Relaxed point defects in SnAl7Cu24 (Imm2)

Each is one defect in a periodic cell, named by the atoms that it adds and removes. Nearby atoms may have rearranged, and its site needn't be the most stable one. Unless it was free, the lattice is the bulk crystal's, which may come from another functional.

Al in place of one Sn atom (Al15Cu48Sn), relaxed in r2SCAN:
64
Lattice="8.3788 -5.1192 0 8.3788 5.1192 0 0 5.1192 8.9846" pbc="T T T"
Cu 9.426 -3.905 0.747
Al 5.217 -1.28 0.731
Sn 9.426 -1.28 0.735
Al 13.635 -1.28 0.731
Cu 5.237 1.28 0.733
Cu 9.426 1.345 0.747
Cu 13.616 1.28 0.733
Al 9.426 3.839 0.735
Cu 7.275 -2.584 1.539
Cu 3.145 -0.012 1.52
Cu 7.275 0.024 1.539
Cu 11.577 0.024 1.539
Cu 3.198 2.536 1.539
Cu 7.329 2.572 1.52
Cu 11.524 2.572 1.52
Cu 7.329 5.107 1.52
Cu 9.426 -2.6 3.028
Cu 5.229 0.003 2.981
Cu 9.426 0.04 3.028
Cu 13.623 0.003 2.981
Cu 5.244 2.556 2.981
Cu 9.426 2.565 2.981
Cu 13.608 2.556 2.981
Cu 9.426 5.114 2.981
Cu 7.327 -1.28 3.758
Al 3.148 1.274 3.765
Al 7.326 1.285 3.765
Al 11.527 1.285 3.765
Cu 3.147 3.839 3.758
Cu 7.329 3.839 3.752
Cu 11.523 3.839 3.752
Al 7.326 6.393 3.765
Al 9.426 -1.28 5.237
Cu 5.237 1.28 5.234
Cu 9.426 1.278 5.232
Cu 13.616 1.28 5.234
Al 5.236 3.839 5.229
Al 9.426 3.839 5.215
Al 13.616 3.839 5.229
Cu 9.426 6.401 5.232
Cu 7.329 -0.006 6.01
Cu 3.144 2.566 6.01
Cu 7.325 2.562 6.003
Cu 11.527 2.562 6.003
Cu 3.144 5.113 6.01
Cu 7.325 5.117 6.003
Cu 11.527 5.117 6.003
Cu 7.329 7.685 6.01
Cu 9.426 2.525 7.411
Cu 9.426 5.154 7.411
Cu 9.426 0 7.466
Cu 5.23 2.551 7.461
Cu 13.622 2.551 7.461
Cu 5.23 5.128 7.461
Cu 13.622 5.128 7.461
Cu 9.426 7.679 7.466
Al 7.327 1.271 8.247
Cu 3.144 3.839 8.24
Cu 7.271 3.839 8.202
Cu 11.581 3.839 8.202
Al 3.147 6.39 8.247
Al 7.327 6.408 8.247
Al 11.525 6.408 8.247
Cu 7.33 8.959 8.24

One Sn vacancy (Al14Cu48Sn), relaxed in r2SCAN:
63
Lattice="8.3788 -5.1192 0 8.3788 5.1192 0 0 5.1192 8.9846" pbc="T T T"
Cu 9.437 -3.893 0.747
Al 5.212 -1.286 0.731
Sn 9.439 -1.255 0.728
Al 13.628 -1.267 0.729
Cu 5.229 1.281 0.736
Cu 13.603 1.285 0.721
Cu 9.442 1.357 0.735
Al 9.433 3.839 0.734
Cu 7.29 -2.579 1.533
Cu 3.144 -0.01 1.515
Cu 7.266 0.021 1.541
Cu 11.583 0.048 1.498
Cu 3.197 2.535 1.535
Cu 7.319 2.574 1.518
Cu 11.526 2.558 1.484
Cu 7.341 5.108 1.519
Cu 9.435 -2.592 3.031
Cu 5.22 0.001 2.989
Cu 9.427 0.044 3.031
Cu 13.622 0.005 2.978
Cu 5.236 2.558 2.988
Cu 9.428 2.566 2.978
Cu 13.61 2.556 2.978
Cu 9.435 5.116 2.987
Cu 3.147 3.844 3.737
Cu 7.328 3.84 3.746
Cu 11.524 3.837 3.729
Cu 7.326 -1.279 3.753
Al 3.148 1.277 3.769
Al 7.321 1.286 3.766
Al 11.528 1.287 3.755
Al 7.331 6.395 3.765
Al 9.432 -1.288 5.242
Cu 9.431 1.278 5.237
Cu 13.611 1.277 5.24
Al 5.229 3.828 5.237
Al 9.431 3.845 5.218
Al 13.612 3.843 5.236
Cu 5.229 1.278 5.261
Cu 9.435 6.402 5.255
Cu 7.337 -0.01 6.009
Cu 3.141 2.537 6.038
Cu 7.331 2.562 6.001
Cu 11.526 2.568 6.001
Cu 3.144 5.103 6.007
Cu 7.318 5.112 6.001
Cu 11.528 5.134 6.015
Cu 7.321 7.686 6.009
Cu 9.431 2.531 7.414
Cu 9.443 5.163 7.413
Cu 9.434 -0.007 7.47
Cu 5.206 2.535 7.479
Cu 13.614 2.557 7.469
Cu 5.221 5.114 7.469
Cu 13.604 5.136 7.472
Cu 9.439 7.672 7.475
Al 7.333 1.266 8.244
Cu 3.137 3.781 8.235
Cu 7.27 3.832 8.204
Cu 11.581 3.883 8.193
Al 3.146 6.384 8.242
Al 7.321 6.402 8.245
Cu 7.331 8.955 8.24
